Relaxed surfaces of Cr2C3N6 (R-3c)

Miller indices refer to the conventional cell with roughly a = 5.5 Å, c = 27.9 Å. A slab's termination, or an adsorbate's site, needn't be the most stable one. Unless it was free, the lattice is the bulk crystal's, which may come from another functional.

A (01-12) slab (18 C, 12 Cr and 36 N atoms, net moment 36 μB), relaxed in r2SCAN:
66
Lattice="5.4973 0 0 0 9.8446 0 0 0 27.087" pbc="T T F"
N 2.166 1.085 7.289
N 0.582 6.008 7.289
C 1.902 2.196 7.668
C 0.847 7.118 7.668
N 1.694 3.343 8.104
N 1.054 8.266 8.104
Cr 0.062 4.465 8.38
Cr 2.686 9.387 8.38
N 4.459 0.491 8.886
N 3.787 5.414 8.886
C 4.499 1.705 9.01
C 3.747 6.627 9.01
N 4.459 2.916 9.128
N 3.787 7.838 9.128
Cr 2.755 3.933 9.774
Cr 5.491 8.856 9.774
N 1.677 0.102 9.998
N 1.072 5.025 9.998
C 1.875 1.207 10.488
C 0.874 6.129 10.488
N 2.095 2.314 10.936
N 0.654 7.236 10.936
N 3.425 4.453 11.646
N 4.821 9.375 11.646
C 4.618 0.637 12.118
C 3.628 5.559 12.118
N 4.445 1.732 12.632
N 3.801 6.654 12.632
Cr 2.755 2.843 12.784
Cr 5.491 7.765 12.784
N 1.039 3.873 13.373
N 1.71 8.795 13.373
C 1.739 0.159 13.543
C 1.01 5.081 13.543
N 1.71 1.367 13.714
N 1.039 6.29 13.714
Cr 5.491 2.397 14.303
Cr 2.755 7.32 14.303
N 3.801 3.508 14.455
N 4.445 8.43 14.455
C 3.628 4.603 14.969
C 4.618 9.526 14.969
N 4.821 0.787 15.441
N 3.425 5.709 15.441
N 0.654 2.926 16.151
N 2.095 7.848 16.151
C 0.874 4.033 16.599
C 1.875 8.955 16.599
N 1.677 0.215 17.089
N 1.072 5.138 17.089
Cr 5.491 1.307 17.313
Cr 2.755 6.229 17.313
N 3.787 2.324 17.959
N 4.459 7.246 17.959
C 3.747 3.535 18.077
C 4.499 8.457 18.077
N 3.787 4.749 18.201
N 4.459 9.671 18.201
Cr 2.686 0.775 18.707
Cr 0.062 5.698 18.707
N 1.054 1.897 18.983
N 1.694 6.819 18.983
C 0.847 3.044 19.419
C 1.902 7.966 19.419
N 0.582 4.155 19.798
N 2.166 9.077 19.798

A (11-20) slab (24 C, 16 Cr and 48 N atoms, net moment 48 μB), relaxed in r2SCAN:
88
Lattice="9.5216 0 0 3.1739 9.319 0 0 0 24.6309" pbc="T T F"
N 1.956 1.09 7.183
N 7.618 1.15 7.234
C 7.935 2.33 7.236
N 8.251 3.51 7.234
N 4.392 3.569 7.183
C 1.73 2.255 7.356
C 4.617 2.405 7.356
N 4.777 1.188 7.585
N 1.571 3.472 7.585
Cr 3.242 0.073 8.274
Cr 6.348 0.194 8.258
Cr 9.521 4.466 8.258
Cr 3.106 4.586 8.274
N 11.083 5.845 8.634
N 7.96 8.133 8.634
C 8.037 6.952 8.945
C 11.007 7.026 8.945
N 4.481 5.8 9.209
N 8.167 5.771 9.211
C 4.761 6.989 9.175
N 5.041 8.178 9.209
N 10.876 8.208 9.211
N 2.949 1.131 9.952
N 6.55 1.144 9.966
C 3.174 2.33 9.978
N 3.399 3.529 9.952
N 9.319 3.516 9.966
C 9.444 2.307 10.104
C 6.425 2.353 10.104
N 9.53 1.106 10.279
N 6.339 3.554 10.279
Cr 1.581 0.01 10.937
Cr 4.767 4.649 10.937
Cr 7.939 4.715 10.936
Cr 11.105 9.264 10.936
N 6.358 5.812 11.581
N 3.163 8.166 11.581
C 3.242 6.969 11.802
C 6.28 7.009 11.802
C 9.522 6.989 11.945
N 3.372 5.772 11.995
N 9.308 5.787 11.975
N 6.15 8.207 11.995
N 9.735 8.191 11.975
N 1.785 1.112 12.636
N 4.563 3.547 12.636
N 7.722 1.128 12.656
C 7.935 2.33 12.686
N 8.148 3.532 12.656
C 1.655 2.31 12.829
C 4.693 2.35 12.829
N 4.771 1.153 13.05
N 1.576 3.507 13.05
Cr 6.352 0.055 13.695
Cr 9.518 4.604 13.695
Cr 3.168 4.67 13.694
Cr 6.354 9.309 13.694
N 11.117 5.765 14.352
N 7.926 8.213 14.352
C 8.012 7.012 14.527
C 11.031 6.966 14.527
N 4.536 5.79 14.679
N 8.137 5.803 14.665
C 4.761 6.989 14.653
N 4.986 8.188 14.679
N 10.906 8.175 14.665
N 2.894 1.141 15.422
N 6.58 1.111 15.42
N 3.454 3.519 15.422
N 9.289 3.548 15.42
C 3.174 2.33 15.456
C 6.45 2.293 15.686
C 9.42 2.366 15.686
N 9.496 1.186 15.997
N 6.373 3.474 15.997
Cr 4.829 4.733 16.357
Cr 7.935 4.853 16.373
Cr 11.108 9.125 16.373
Cr 4.693 9.246 16.357
N 6.364 5.847 17.046
N 3.157 8.131 17.046
C 3.317 6.914 17.275
C 6.204 7.064 17.275
N 3.543 5.75 17.448
N 9.205 5.809 17.397
C 9.522 6.989 17.395
N 5.979 8.229 17.448
N 9.838 8.169 17.397

A (02-21) slab (30 C, 20 Cr and 60 N atoms, net moment 60 μB), relaxed in r2SCAN:
110
Lattice="5.4973 0 0 -2.7487 18.7054 0 0 0 25.9645" pbc="T T F"
N 4.154 8.077 7.221
N 2.218 1.149 7.268
N 0.99 10.708 7.255
C 1.946 2.31 7.368
N 1.705 3.53 7.51
C 3.991 6.913 7.452
Cr 0.052 4.582 7.707
N 3.893 5.681 7.66
C 1.501 11.709 7.806
Cr -0.023 9.384 7.969
N 2.004 12.653 8.324
N -2.099 15.119 8.498
C -1.837 16.276 8.597
N 4.454 3.383 8.729
N -1.65 17.513 8.706
Cr -0.017 18.609 8.725
C 4.54 2.163 8.841
N 1.156 5.726 8.825
N 4.537 0.962 8.959
Cr 2.79 4.564 8.965
C 0.901 6.891 9.115
N 0.644 8.049 9.353
N -0.714 10.281 9.575
C -0.91 11.481 9.727
Cr 2.702 13.748 9.76
N 1.09 17.307 9.807
N -1.08 12.663 9.944
C 1.006 16.098 9.974
N 0.991 14.893 10.134
N 1.736 0.877 10.151
Cr -2.698 18.427 10.209
C 1.906 2.075 10.34
N 2.092 3.268 10.496
N 3.432 5.509 10.665
C 3.62 6.698 10.878
N 3.781 7.879 11.136
Cr -0.023 9.001 11.054
N 1.69 12.559 11.109
C 1.712 11.35 11.229
N -1.741 14.768 11.318
N 1.683 10.13 11.351
Cr -0.027 13.699 11.406
C -1.893 15.955 11.531
N -2.076 17.154 11.701
N 4.852 0.72 11.875
C 4.634 1.902 12.073
Cr 2.758 4.211 12.179
N 4.446 3.088 12.314
N 1.017 7.773 12.285
C 0.997 6.559 12.401
N 1.035 5.343 12.518
N -1.073 10.023 12.493
Cr 2.726 8.932 12.609
C -0.88 11.209 12.725
N -0.658 12.391 12.906
N 0.658 14.657 13.059
C 0.88 15.84 13.239
N 1.714 2.999 13.447
Cr 2.771 18.116 13.356
N 1.073 17.025 13.472
C 1.752 1.784 13.563
N 1.732 0.57 13.679
N 3.8 5.255 13.651
Cr -0.01 4.132 13.785
C 3.612 6.441 13.891
N 3.394 7.623 14.089
N 2.076 9.895 14.263
C 1.893 11.094 14.433
N 1.741 12.281 14.647
Cr 0.027 13.35 14.558
N -1.683 16.918 14.613
C -1.712 15.699 14.735
N 4.465 0.464 14.828
N -1.69 14.49 14.855
Cr 0.023 18.047 14.91
C 4.626 1.645 15.087
N 4.814 2.834 15.3
N 0.656 5.075 15.469
C 0.843 6.268 15.624
N 1.012 7.466 15.814
Cr 2.698 8.622 15.755
N -0.991 12.156 15.83
C -1.006 10.95 15.99
N 1.08 14.385 16.02
N -1.09 9.741 16.158
Cr 2.795 13.3 16.204
C 0.91 15.567 16.238
N 0.714 16.768 16.389
N 2.105 0.294 16.612
C 1.848 1.452 16.85
Cr -0.041 3.779 16.999
N 3.709 7.381 17.005
N 1.592 2.617 17.139
C 3.706 6.18 17.124
N 3.792 4.96 17.235
Cr 0.017 8.439 17.239
N 1.65 9.536 17.258
C 1.837 10.772 17.368
N 2.099 11.929 17.467
N -2.004 14.395 17.641
Cr 0.023 17.664 17.995
C -1.501 15.339 18.159
N 4.353 2.662 18.304
Cr 2.696 3.761 18.258
C 4.255 1.43 18.513
N 1.044 4.813 18.454
C 0.803 6.033 18.597
N 4.092 0.266 18.744
N 0.531 7.194 18.696
N -0.99 16.341 18.709

A (10-10) slab (42 C, 28 Cr and 84 N atoms, net moment 84 μB), relaxed in r2SCAN:
154
Lattice="5.4973 0 0 0 27.9569 0 0 0 25.8433" pbc="T T F"
N 1.048 10.775 6.68
N 4.226 8.082 6.86
C 1.571 11.825 7.074
C 4.037 6.946 7.203
N 2.109 12.841 7.428
N 2.205 1.155 7.519
C 1.95 2.324 7.507
N 1.725 3.555 7.531
N 3.912 5.744 7.517
Cr 0.044 9.44 7.459
Cr 0.068 4.616 7.627
N 3.758 20.013 8.304
N 1.44 17.389 8.385
N 4.439 3.478 8.718
N 1.193 5.877 8.651
C 1.207 16.257 8.724
C 0.962 7.064 8.82
C 4.275 21.041 8.787
Cr 2.807 4.705 8.881
N 0.717 8.247 8.949
C 4.522 2.282 8.966
N 4.803 10.443 8.972
C 4.598 11.649 9.013
Cr 2.652 13.855 8.964
N 1.033 15.067 9.041
Cr 2.718 0.038 9.074
N 4.405 12.843 9.128
Cr 2.709 18.73 9.065
N 1.084 26.898 9.149
N 4.518 1.098 9.213
N 4.774 22.025 9.236
N 0.662 24.491 9.189
C 0.909 25.656 9.168
N 3.774 15.139 10.154
N 1.661 12.856 10.308
N 3.823 26.781 10.267
N 1.717 1.137 10.406
Cr 5.465 14.065 10.43
C 3.593 16.327 10.365
C 1.895 2.347 10.479
N 2.095 3.548 10.521
N 3.452 5.786 10.508
C 1.72 11.655 10.525
N 3.399 17.52 10.534
C 3.652 6.986 10.606
Cr 0.006 9.295 10.562
N 2.053 19.78 10.582
Cr 5.465 23.24 10.567
C 3.752 25.596 10.561
Cr 0.034 27.939 10.561
N 3.819 8.189 10.748
C 1.861 20.986 10.677
N 1.714 10.461 10.762
N 1.687 22.176 10.848
N 3.754 24.414 10.85
N 1.05 8.189 11.895
N 4.451 10.461 11.9
C 4.618 11.67 11.996
N 4.816 12.87 12.045
N 0.632 15.14 12.009
N 4.457 22.183 12.019
N 1.026 24.394 12.038
N 4.828 1.119 12.137
Cr 2.759 4.626 12.117
C 1.014 6.991 12.128
Cr 2.761 9.366 12.125
C 0.852 16.333 12.137
Cr 2.751 18.606 12.149
C 0.859 25.595 12.123
C 4.621 2.317 12.223
C 4.478 20.979 12.189
Cr 2.738 23.325 12.221
N 0.656 26.803 12.168
N 4.445 3.522 12.348
N 1.047 17.523 12.325
N 1.039 5.793 12.36
N 4.455 19.768 12.359
N 1.71 3.526 13.483
N 3.801 5.797 13.495
N 3.791 17.508 13.484
N 1.702 19.753 13.518
C 3.625 7.002 13.62
Cr 0.011 13.951 13.622
C 1.735 2.328 13.715
Cr 5.487 4.693 13.726
N 3.417 8.2 13.706
N 2.092 10.473 13.675
C 1.89 11.681 13.72
C 3.768 16.297 13.655
Cr 5.495 18.67 13.695
C 1.896 20.943 13.706
Cr 5.485 27.91 13.718
N 1.723 12.882 13.806
N 3.789 15.093 13.824
N 2.116 22.135 13.834
N 3.43 24.406 13.798
C 3.628 25.606 13.847
N 1.699 1.13 13.948
N 3.795 26.815 13.944
N 4.492 12.862 14.993
N 1.062 15.1 14.995
N 4.427 1.13 15.096
N 1.034 26.815 15.082
C 4.594 2.332 15.237
C 0.888 16.29 15.166
Cr 2.743 0.024 15.281
N 4.794 3.532 15.335
N 0.654 5.771 15.323
Cr 2.715 9.337 15.282
C 4.494 11.68 15.283
Cr 2.781 14.036 15.277
N 0.696 17.496 15.262
N 4.847 19.756 15.309
C 1.029 25.621 15.318
C 0.853 6.972 15.364
N 1.032 8.182 15.437
Cr 2.781 23.211 15.413
C 4.653 20.948 15.478
N 1.088 24.42 15.535
N 4.423 10.494 15.576
N 4.472 22.137 15.69
N 3.728 8.221 16.631
N 3.472 15.25 16.607
N 1.664 10.378 16.694
C 1.84 11.62 16.675
N 2.086 12.785 16.654
N 3.841 24.433 16.715
Cr 0.03 9.281 16.769
Cr 0.04 18.546 16.778
N 1.716 22.209 16.803
C 3.648 25.627 16.83
N 2.032 1.072 16.894
C 3.724 7.037 16.877
Cr 0.097 23.421 16.879
N 3.443 26.833 16.871
C 1.787 2.255 17.024
Cr 5.439 4.614 16.963
N 3.807 5.841 17.126
C 3.971 16.235 17.056
C 1.541 21.019 17.119
N 1.556 3.442 17.193
N 4.488 17.263 17.54
N 1.308 19.887 17.459
Cr 2.68 4.703 18.216
N 4.334 3.575 18.326
N 1.024 5.764 18.312
C 0.799 6.995 18.337
N 0.544 8.164 18.325
N 0.64 24.435 18.415
Cr 2.705 27.836 18.384
C 4.209 2.373 18.641
C 1.177 25.45 18.769
N 4.02 1.237 18.983
N 1.7 26.501 19.163

A (10-11) slab (18 C, 12 Cr and 36 N atoms, net moment 36 μB), relaxed in r2SCAN:
66
Lattice="5.4973 0 0 -2.7487 9.4531 0 0 0 27.963" pbc="T T F"
N 1.108 0.23 6.879
C 1.603 1.341 7.089
N 2.112 2.42 7.264
N 1.473 7.079 7.464
Cr 2.811 8.483 7.831
C 1.236 6.02 7.987
N 1.054 4.896 8.492
Cr 2.664 3.667 8.604
N 4.422 2.694 8.94
C 4.614 1.494 8.998
N 4.814 0.295 9.137
N -2.044 7.549 9.509
N 3.791 5.134 9.571
C 3.628 6.341 9.562
Cr -0.019 4.12 10.016
N 1.676 2.919 10.107
C 1.728 1.76 10.492
N 1.721 0.613 10.897
Cr 2.759 8.881 10.89
C 0.866 6.643 11.314
N 1.066 7.847 11.272
N 0.633 5.45 11.412
N -0.682 3.227 11.822
C 4.621 2.029 11.948
N 4.455 0.82 12.024
N -1.697 8.036 12.405
Cr 0.015 9.224 12.421
C -1.736 6.89 12.822
Cr -0.003 4.557 13.193
N 3.78 5.743 13.237
N 1.693 3.517 13.604
C 1.875 2.312 13.667
N 2.086 1.115 13.778
N 0.663 8.338 14.185
C 0.874 7.141 14.296
N 1.056 5.936 14.359
N -1.032 3.71 14.726
Cr 2.752 4.896 14.77
C 4.485 2.563 15.141
Cr 2.733 0.229 15.542
N 4.446 1.417 15.558
N -1.706 8.633 15.939
C -1.873 7.424 16.015
N 3.43 6.226 16.14
C 1.883 2.81 16.649
N 2.115 4.003 16.551
N 1.683 1.606 16.691
Cr -0.011 0.573 17.073
N 1.028 8.84 17.066
C 1.021 7.693 17.471
Cr 2.768 5.334 17.947
N 1.073 6.534 17.856
C -0.88 3.112 18.401
N -1.042 4.319 18.392
N 4.792 1.904 18.454
N -2.066 9.158 18.826
N -1.673 6.759 19.023
C -1.866 7.959 18.965
Cr 0.084 5.786 19.359
N 1.695 4.557 19.471
C 1.513 3.433 19.976
Cr -0.062 0.97 20.132
N 1.275 2.375 20.499
N 0.637 7.033 20.699
C 1.146 8.112 20.874
N 1.641 9.223 21.084
